Relaxed crystal structures

InGaS3 (Ama2), relaxed in HSE06+D3:
{"group": "Ama2", "cell": {"a": 3.754, "b": 19.523, "c": 6.105}, "sites": [["In", "4b", 0.25, 0.168, 0], ["Ga", "4b", 0.25, 0.3786, 0.0492], ["S", "4b", 0.25, 0.0727, 0.6997], ["S", "4b", 0.25, 0.2764, 0.2419], ["S", "4b", 0.25, 0.3962, 0.6892]]}

PtGeS3 (Pmma), relaxed in HSE06+D3:
{"group": "Pmma", "cell": {"a": 7.247, "b": 3.464, "c": 8.108}, "sites": [["Pt", "2b", 0, 0.5, 0], ["Ge", "2e", 0.25, 0, 0.3214], ["S", "4i", -0.0193, 0, 0.1873], ["S", "2f", 0.25, 0.5, 0.4922]]}

PdGeS3 (Pmma), relaxed in HSE06+D3:
{"group": "Pmma", "cell": {"a": 7.23, "b": 3.44, "c": 8.208}, "sites": [["Pd", "2b", 0, 0.5, 0], ["Ge", "2e", 0.25, 0, 0.3209], ["S", "4i", -0.018, 0, 0.188], ["S", "2f", 0.25, 0.5, 0.4908]]}

AuGaS3 (Pmma), relaxed in HSE06+D3:
{"group": "Pmma", "cell": {"a": 7.476, "b": 3.549, "c": 7.927}, "sites": [["Au", "2b", 0, 0.5, 0], ["Ga", "2e", 0.25, 0, 0.3507], ["S", "4i", -0.0145, 0, 0.1933], ["S", "2f", 0.25, 0.5, 0.515]]}

AuAlS3 (Pmma), relaxed in HSE06+D3:
{"group": "Pmma", "cell": {"a": 7.494, "b": 3.547, "c": 7.926}, "sites": [["Au", "2b", 0, 0.5, 0], ["Al", "2e", 0.25, 0, 0.3457], ["S", "4i", -0.0123, 0, 0.1936], ["S", "2f", 0.25, 0.5, 0.5046]]}

Al2S3 (Cc), relaxed in HSE06+D3:
{"group": "Cc", "cell": {"a": 11.013, "b": 6.336, "c": 6.935, "beta": 121.66}, "sites": [["Al", "4a", 0.044, 0.4036, 0.125], ["Al", "4a", 0.2009, 0.9302, 0.1108], ["S", "4a", -0.0019, 0.084, 0.9955], ["S", "4a", 0.3388, 0.0886, -0.0014], ["S", "4a", 0.6743, 0.0823, 0.0098]]}

PdSiS3 (Pmma), relaxed in HSE06+D3:
{"group": "Pmma", "cell": {"a": 7.103, "b": 3.378, "c": 8.192}, "sites": [["Pd", "2b", 0, 0.5, 0], ["Si", "2e", 0.25, 0, 0.3165], ["S", "4i", -0.0126, 0, 0.1918], ["S", "2f", 0.25, 0.5, 0.4769]]}

PdGeS3 (Pmma), relaxed in r2SCAN+rVV10:
{"group": "Pmma", "cell": {"a": 7.346, "b": 3.461, "c": 8.393}, "sites": [["Pd", "2b", 0, 0.5, 0], ["Ge", "2e", 0.25, 0, 0.3157], ["S", "4i", -0.0168, 0, 0.1857], ["S", "2f", 0.25, 0.5, 0.4829]]}
